Relaxed structures: Fd-3m Mg2GeO4(110) on P-43m Cu3TaSe4(110)

1 cell of Mg2GeO4(110) on 1 of Cu3TaSe4(110), with [1-10] along [001]; the film is strained by −3.3% and −3.3% in the plane and +2.5% along its normal. The learned potential PET-MAD placed the film on the substrate, for up to three pairs of terminations. DFT then relaxed up to 6 Å on each side of the interface, with the rest of the substrate held and the rest of the film rigid, and the same atoms of each slab alone.

The interface (15 Cu, 14 Ge, 28 Mg, 56 O, 20 Se and 5 Ta atoms), relaxed in r2SCAN+rVV10:
138
Lattice="5.6194 0 0 0 7.947 0 0 0 56" pbc="T T F"
Se 4.286 4.203 7.148
Cu 3.056 6.09 7.644
Se 1.407 2.013 9.097
Ta 2.814 3.965 9.113
Cu 0.009 3.996 9.165
Se 1.389 6.023 9.26
Se 4.221 0.001 11.137
Cu 2.747 1.962 11.117
Se 4.204 3.929 11.128
Cu 2.856 5.931 11.186
Cu 0 0 13.132
Ta 2.81 0 13.132
Se 1.397 1.998 13.132
Se 1.397 5.949 13.132
Se 4.222 0 15.13
Cu 2.81 1.987 15.119
Se 4.222 3.973 15.108
Cu 2.81 5.96 15.119
Se 1.397 1.976 17.106
Cu 0 3.973 17.106
Ta 2.81 3.973 17.106
Se 1.397 5.971 17.106
Se 4.222 0 19.082
Cu 2.81 1.987 19.093
Se 4.222 3.973 19.103
Cu 2.81 5.96 19.093
Cu 0 0 21.079
Ta 2.81 0 21.079
Se 1.397 1.998 21.079
Se 1.397 5.949 21.079
Se 4.184 3.946 23.04
Cu 2.821 5.94 23.029
Cu 2.796 1.961 23.097
Se 4.226 7.938 23.076
Cu 0.041 4.026 24.936
Se 1.447 6.035 24.985
Se 1.383 2.017 25.094
Ta 2.807 4.022 25.079
Cu 3.214 6.252 26.792
Se 4.308 4.119 26.94
Mg 0.511 0.71 27.305
O 4.376 7.771 27.521
O 1.682 7.301 27.837
O 5.525 1.619 29.031
Ge 4.025 0.555 29.068
O 2.658 1.638 29.107
O 2.746 5.364 29.273
O 5.574 5.418 29.258
Ge 1.361 6.414 29.273
Mg 2.756 3.498 29.423
Mg 5.525 3.527 29.398
Mg 1.296 1.464 30.592
Mg 4.15 5.561 30.62
O 4.099 7.569 30.596
O 1.305 7.457 30.721
O 1.315 3.474 30.758
O 4.149 3.494 30.766
O 2.672 1.526 32.17
O 5.568 1.518 32.165
Ge 4.122 2.5 32.221
Ge 1.315 4.503 32.206
O 2.762 5.493 32.173
O 5.489 5.497 32.181
Mg 2.713 7.489 32.164
Mg 5.522 7.488 32.166
Mg 1.311 1.522 33.673
O 1.311 3.544 33.689
O 4.121 3.474 33.689
Mg 4.12 5.495 33.672
O 1.312 7.447 33.657
O 4.12 7.518 33.656
Ge 4.12 0.504 35.162
O 2.674 1.498 35.163
O 5.566 1.499 35.162
Mg 2.716 3.508 35.162
Mg 5.525 3.509 35.162
O 2.757 5.518 35.162
O 5.484 5.52 35.161
Ge 1.312 6.514 35.162
O 1.31 3.544 36.635
O 4.122 3.474 36.635
Mg 1.31 1.522 36.651
Mg 4.121 5.495 36.652
O 1.311 7.447 36.667
O 4.12 7.517 36.667
O 2.675 1.547 38.139
O 5.566 1.545 38.14
Ge 4.121 2.541 38.141
Ge 1.31 4.477 38.14
O 2.756 5.472 38.141
O 5.484 5.472 38.141
Mg 2.716 7.483 38.14
Mg 5.526 7.482 38.14
Mg 1.311 1.522 39.63
O 1.311 3.544 39.645
O 4.121 3.474 39.646
Mg 4.12 5.495 39.629
O 1.312 7.447 39.614
O 4.12 7.518 39.613
Ge 4.12 0.504 41.118
O 2.674 1.498 41.119
O 5.566 1.499 41.119
Mg 2.716 3.508 41.119
Mg 5.525 3.509 41.118
O 2.757 5.518 41.118
O 5.484 5.52 41.118
Ge 1.312 6.514 41.119
Mg 1.31 1.522 42.607
O 1.31 3.544 42.591
O 4.122 3.474 42.592
Mg 4.121 5.495 42.608
O 1.311 7.447 42.624
O 4.12 7.517 42.623
Ge 4.116 2.486 44.041
Ge 1.298 4.536 44.041
O 2.686 1.49 44.084
O 5.574 1.524 44.136
O 2.754 5.511 44.11
O 5.468 5.512 44.117
Mg 2.725 7.48 44.117
Mg 5.528 7.493 44.157
O 1.312 3.468 45.443
O 4.061 3.539 45.436
O 1.344 7.412 45.581
Mg 1.416 1.446 45.682
Mg 4.035 5.605 45.737
O 4.219 7.58 45.815
Mg 5.471 3.428 46.679
Mg 2.689 3.568 46.792
Ge 1.122 6.341 47.027
O 2.836 1.73 47.141
O 5.419 5.221 47.056
O 2.586 5.414 47.156
O 0.079 1.711 47.352
Ge 4.382 0.456 47.454
O 0.503 7.416 48.234
Mg 1.809 0.816 48.534
O 3.52 0.007 48.87

The strained slab of Fd-3m Mg2GeO4(110) alone (14 Ge, 28 Mg and 56 O atoms), relaxed in r2SCAN+rVV10:
98
Lattice="5.6194 0 0 0 7.947 0 0 0 34.56" pbc="T T F"
O 4.733 7.942 6.549
Mg 0.823 0.826 6.886
O 2.126 7.412 7.171
Ge 3.855 0.444 7.956
O 2.541 1.71 8.047
O 0.026 5.425 8.25
O 5.404 1.737 8.273
O 2.816 5.221 8.357
Ge 1.494 6.345 8.381
Mg 5.562 3.577 8.61
Mg 2.779 3.424 8.727
O 4.024 7.582 9.6
Mg 1.204 1.451 9.732
Mg 4.201 5.607 9.679
O 1.28 7.419 9.825
O 1.315 3.474 9.966
O 4.188 3.542 9.974
O 2.668 1.529 11.274
O 5.559 1.493 11.328
O 2.774 5.516 11.296
O 5.488 5.516 11.303
Mg 2.713 7.497 11.258
Mg 5.514 7.484 11.293
Ge 4.128 2.49 11.373
Ge 1.325 4.538 11.374
Mg 1.313 1.525 12.81
O 1.312 3.547 12.825
O 4.122 3.477 12.826
Mg 4.121 5.499 12.809
O 1.313 7.45 12.793
O 4.121 7.521 12.793
Ge 4.121 0.507 14.298
O 2.676 1.501 14.299
O 5.567 1.502 14.299
Mg 2.717 3.511 14.298
Mg 5.527 3.512 14.298
O 2.758 5.521 14.298
O 5.485 5.523 14.297
Ge 1.313 6.517 14.299
Mg 1.312 1.525 15.787
O 1.311 3.547 15.771
O 4.123 3.477 15.772
Mg 4.122 5.498 15.788
O 1.312 7.45 15.804
O 4.122 7.52 15.803
O 2.676 1.55 17.276
O 5.568 1.548 17.276
Ge 4.122 2.544 17.277
Ge 1.312 4.48 17.276
O 2.758 5.475 17.277
O 5.485 5.475 17.278
Mg 2.717 7.486 17.277
Mg 5.527 7.485 17.277
O 1.313 7.45 18.75
O 4.121 7.521 18.749
Mg 1.313 1.525 18.766
O 1.312 3.547 18.781
O 4.122 3.477 18.782
Mg 4.121 5.499 18.765
Ge 4.121 0.507 20.255
O 2.676 1.501 20.256
O 5.567 1.502 20.255
Mg 2.717 3.511 20.255
Mg 5.527 3.512 20.255
O 2.758 5.521 20.255
O 5.485 5.523 20.254
Ge 1.313 6.517 20.255
Mg 1.312 1.525 21.744
O 1.311 3.547 21.727
O 4.123 3.477 21.728
Mg 4.122 5.498 21.745
O 1.312 7.45 21.761
O 4.122 7.52 21.76
O 2.687 1.493 23.22
Ge 4.117 2.489 23.177
Ge 1.299 4.539 23.177
O 2.756 5.514 23.246
O 5.575 1.528 23.273
O 5.469 5.515 23.253
Mg 2.726 7.483 23.253
Mg 5.529 7.496 23.293
O 1.313 3.471 24.579
O 4.062 3.542 24.572
O 1.345 7.415 24.718
Mg 1.417 1.449 24.818
Mg 4.036 5.608 24.873
O 4.22 7.583 24.951
Mg 5.472 3.431 25.815
Mg 2.69 3.571 25.928
O 5.42 5.225 26.192
Ge 1.124 6.344 26.163
O 2.837 1.733 26.278
O 2.587 5.417 26.292
O 0.08 1.714 26.488
Ge 4.383 0.459 26.59
O 0.504 7.42 27.371
Mg 1.81 0.819 27.67
O 3.522 0.01 28.007

The interface (15 Cu, 14 Ge, 28 Mg, 56 O, 20 Se and 5 Ta atoms), relaxed in r2SCAN+rVV10:
138
Lattice="5.6194 0 0 0 7.947 0 0 0 56" pbc="T T F"
Se 4.286 4.203 7.437
Cu 3.056 6.09 7.934
Se 1.407 2.013 9.386
Ta 2.814 3.965 9.402
Cu 0.009 3.996 9.455
Se 1.389 6.023 9.549
Se 4.221 0.001 11.427
Cu 2.747 1.962 11.407
Se 4.204 3.929 11.418
Cu 2.856 5.931 11.475
Cu 0 0 13.422
Ta 2.81 0 13.422
Se 1.397 1.998 13.422
Se 1.397 5.949 13.422
Se 4.222 0 15.419
Cu 2.81 1.987 15.409
Se 4.222 3.973 15.398
Cu 2.81 5.96 15.409
Se 1.397 1.976 17.395
Cu 0 3.973 17.395
Ta 2.81 3.973 17.395
Se 1.397 5.971 17.395
Se 4.222 0 19.371
Cu 2.81 1.987 19.382
Se 4.222 3.973 19.393
Cu 2.81 5.96 19.382
Cu 0 0 21.369
Ta 2.81 0 21.369
Se 1.397 1.998 21.369
Se 1.397 5.949 21.369
Cu 2.894 5.931 23.297
Se 4.234 0.004 23.368
Cu 2.813 1.975 23.367
Se 4.091 3.938 23.359
Cu 0.156 4.046 24.904
Se 1.352 2.014 25.236
Se 1.476 6.079 25.154
Ta 2.718 4.114 25.762
Se 4.852 4.821 26.922
O 2.22 3.85 27.616
Mg 2.174 1.752 27.734
Cu 4.656 7.034 27.84
O 2.604 7.816 27.76
O 0.774 2.067 29.105
Mg 0.794 4.102 29.137
O 0.696 6.109 29.147
Ge 4.971 0.966 29.181
O 3.575 2.084 29.157
Mg 3.554 4.042 29.249
Ge 2.181 7.02 29.264
O 3.563 5.967 29.358
O 2.156 0.089 30.718
Mg 2.152 2.077 30.677
O 5.004 4.021 30.665
O 2.138 4.078 30.685
Mg 4.997 6.045 30.702
O 4.978 0.132 30.774
Mg 0.763 0.093 32.203
Mg 3.57 0.092 32.195
O 0.804 2.094 32.187
O 3.532 2.106 32.178
Ge 4.983 3.092 32.183
Ge 2.173 5.025 32.192
O 0.738 6.032 32.186
O 3.61 6.026 32.2
O 2.171 0.053 33.665
O 4.979 0.124 33.664
Mg 2.17 2.075 33.682
O 4.98 4.027 33.697
O 2.169 4.097 33.697
Mg 4.979 6.049 33.681
Ge 4.979 1.057 35.17
O 0.805 2.052 35.17
O 3.533 2.051 35.171
Mg 0.765 4.062 35.17
Mg 3.575 4.061 35.17
O 0.724 6.073 35.169
O 3.615 6.071 35.17
Ge 2.17 7.067 35.17
O 4.98 4.027 36.643
O 2.169 4.097 36.643
O 2.17 0.053 36.676
O 4.979 0.123 36.675
Mg 2.169 2.075 36.659
Mg 4.98 6.048 36.66
Mg 0.765 0.088 38.148
Mg 3.574 0.089 38.148
O 0.806 2.098 38.148
O 3.533 2.1 38.148
Ge 4.98 3.094 38.149
Ge 2.169 5.03 38.148
O 0.723 6.025 38.149
O 3.615 6.025 38.149
O 2.171 0.053 39.622
O 4.979 0.124 39.621
Mg 2.17 2.075 39.638
Mg 4.979 6.049 39.637
O 4.98 4.027 39.654
O 2.169 4.097 39.653
Ge 4.979 1.057 41.126
O 0.805 2.052 41.127
O 3.533 2.051 41.128
Mg 0.765 4.062 41.127
Mg 3.575 4.061 41.127
O 0.724 6.073 41.126
O 3.615 6.071 41.127
Ge 2.17 7.067 41.127
O 2.17 0.053 42.632
O 4.979 0.123 42.632
Mg 2.169 2.075 42.615
O 4.98 4.027 42.6
O 2.169 4.097 42.599
Mg 4.98 6.048 42.616
Mg 0.799 0.059 44.086
Mg 3.539 0.059 44.086
O 0.779 2.085 44.129
O 3.558 2.086 44.128
Ge 4.978 3.126 44.116
Ge 2.168 5.036 44.108
O 0.718 6.017 44.099
O 3.62 6.015 44.098
O 4.979 0.072 45.467
O 2.169 0.113 45.602
Mg 2.168 2.094 45.605
O 2.167 4.066 45.574
O 4.979 3.985 45.681
Mg 4.979 6.023 45.666
Ge 4.98 1.177 46.747
Mg 3.473 4.183 47.146
O 0.723 6.104 47.063
O 3.614 6.1 47.059
O 0.743 2.064 47.164
O 3.597 2.066 47.159
Mg 0.865 4.186 47.152
Ge 2.17 7.063 47.172
O 2.171 3.794 48.5
O 2.175 0.061 48.602
Mg 2.172 1.92 48.587

The strained slab of Fd-3m Mg2GeO4(110) alone (14 Ge, 28 Mg and 56 O atoms), relaxed in r2SCAN+rVV10:
98
Lattice="5.6194 0 0 0 7.947 0 0 0 34.56" pbc="T T F"
Mg 2.146 1.834 6.864
O 1.964 3.683 7.002
O 3.186 0.114 7.134
O 0.494 1.075 7.429
Ge 4.62 0.758 8.176
O 0.712 6.246 8.202
Mg 3.415 4.083 8.264
Mg 0.812 4.332 8.299
Ge 2.221 7.072 8.337
O 3.615 2.182 8.369
O 3.537 5.948 8.432
O 5.016 4.033 9.705
Mg 4.956 6.06 9.743
O 4.884 0.095 9.793
O 2.144 0.162 9.797
Mg 2.255 2.141 9.846
O 2.111 4.093 9.838
Mg 0.726 0.118 11.235
O 0.796 2.106 11.233
Ge 4.989 3.13 11.248
Mg 3.546 0.097 11.292
O 3.562 2.117 11.311
Ge 2.151 5.072 11.3
O 3.6 6.046 11.29
O 0.708 6.067 11.257
O 2.157 0.071 12.746
O 4.964 0.142 12.746
Mg 2.156 2.093 12.763
O 4.965 4.044 12.779
O 2.155 4.115 12.778
Mg 4.965 6.066 12.762
Ge 4.965 1.074 14.251
O 0.791 2.069 14.252
O 3.519 2.069 14.252
Mg 0.751 4.08 14.251
Mg 3.561 4.079 14.252
O 0.709 6.091 14.251
O 3.601 6.089 14.251
Ge 2.156 7.085 14.252
Mg 2.155 2.093 15.74
O 4.966 4.045 15.725
O 2.155 4.115 15.724
Mg 4.966 6.066 15.741
O 2.156 0.071 15.757
O 4.965 0.141 15.756
Mg 0.751 0.106 17.23
Mg 3.56 0.107 17.23
O 0.791 2.116 17.23
O 3.519 2.117 17.229
Ge 4.966 3.111 17.23
Ge 2.155 5.048 17.229
O 0.709 6.043 17.231
O 3.601 6.043 17.23
O 2.157 0.071 18.703
O 4.964 0.142 18.702
Mg 2.156 2.093 18.719
O 4.965 4.044 18.735
O 2.155 4.115 18.735
Mg 4.965 6.066 18.718
Ge 4.965 1.074 20.208
O 0.791 2.069 20.208
O 3.519 2.069 20.209
Mg 0.751 4.08 20.208
Mg 3.561 4.079 20.208
O 0.709 6.091 20.207
O 3.601 6.089 20.208
Ge 2.156 7.085 20.208
O 2.156 0.071 21.713
O 4.965 0.141 21.713
Mg 2.155 2.093 21.697
O 4.966 4.045 21.681
O 2.155 4.115 21.681
Mg 4.966 6.066 21.698
Mg 0.785 0.077 23.167
Mg 3.525 0.077 23.167
O 0.765 2.103 23.21
O 3.544 2.104 23.209
Ge 4.964 3.144 23.197
Ge 2.154 5.053 23.189
O 0.704 6.034 23.18
O 3.606 6.033 23.18
O 4.964 0.09 24.549
O 2.155 0.131 24.683
Mg 2.154 2.111 24.686
O 2.153 4.083 24.655
Mg 4.965 6.041 24.748
O 4.965 4.003 24.763
Ge 4.966 1.194 25.828
O 0.709 6.122 26.144
O 3.6 6.118 26.141
O 0.729 2.082 26.245
O 3.582 2.084 26.241
Mg 0.851 4.204 26.233
Mg 3.459 4.201 26.227
Ge 2.156 7.081 26.253
O 2.156 3.811 27.581
O 2.161 0.079 27.683
Mg 2.158 1.938 27.668
